Relaxed point defects in Ni7PtSi8 (P-1)

Each is one defect in a periodic cell, named by the atoms that it adds and removes. Nearby atoms may have rearranged, and its site needn't be the most stable one. Unless it was free, the lattice is the bulk crystal's, which may come from another functional.

One interstitial Ne atom (NeNi28Pt4Si32), relaxed in r2SCAN with the lattice free:
65
Lattice="-4.1833 3.901 -6.8157 8.3576 -7.746 0.0293 -11.2222 -3.7927 -6.7822" pbc="T T T"
Ni -9.962 -4.862 -12.815
Si -11.01 -2.701 -12.757
Ni -14.054 -1.053 -12.725
Si -6.772 -6.668 -12.64
Ni -10.281 -1.137 -11.056
Ni -6.041 -5.01 -10.973
Si -8.322 -4.22 -10.961
Ni -12.476 -2.584 -11.038
Si -12.511 -0.297 -11.036
Ni -8.194 -6.419 -10.786
Si -2.195 -7.29 -9.385
Si -10.852 -2.854 -9.42
Ni -6.37 -1.142 -9.363
Si -7.387 1.03 -9.368
Ni -5.695 -8.87 -9.313
Si -6.629 -6.582 -9.264
Ni -4.394 -6.446 -9.331
Ni -9.886 -4.97 -9.33
Ni -2.167 -5.029 -9.339
Si -6.39 -3.434 -9.297
Si -3.21 -2.984 -9.259
Ni -8.588 -2.597 -9.327
Ni 1.597 -5.061 -7.877
Ni -4.067 -10.353 -7.708
Si -4.155 -8.064 -7.698
Ni -8.375 -6.385 -7.668
Pt -2.58 -1.167 -7.667
Si -4.918 -0.359 -7.715
Pt -1.849 -8.905 -7.606
Ni -0.581 -6.581 -7.607
Ni -6.073 -4.986 -7.607
Si -3.772 -4.819 -7.618
Si -0.837 -4.403 -7.551
Si -8.333 -4.142 -7.61
Ni -4.835 -2.675 -7.593
Si -7.841 -0.995 -7.61
Si 0.78 -2.784 -7.402
Si 0.893 -6.726 -5.863
Pt -4.437 -6.488 -5.906
Si -6.392 -3.437 -5.914
Si -3.228 -2.884 -5.894
Ni -0.974 -2.684 -5.858
Ni -8.628 -2.63 -5.884
Ni -6.357 -1.178 -5.891
Si -2.777 0.443 -5.877
Pt -5.117 1.245 -5.917
Si -2.087 -7.321 -5.805
Ni -2.182 -5.031 -5.821
Ne 1.718 -3.882 -5.578
Ni -2.525 -1.27 -4.269
Si -0.236 -1.06 -4.273
Si 0.4 -8.749 -4.213
Si -0.619 -4.297 -4.165
Ni -4.825 -2.684 -4.235
Si -4.772 -0.415 -4.159
Ni -0.641 -6.602 -4.125
Si -3.821 -4.803 -4.149
Si 3.865 -4.841 -4.112
Ni 1.589 -5.356 -3.891
Si -2.74 0.348 -2.768
Si 1.276 -3.441 -2.651
Ni -0.931 -2.642 -2.571
Ni 3.359 -6.582 -2.394
Si 3.896 -4.596 -0.91
Si -0.286 -0.993 -0.875
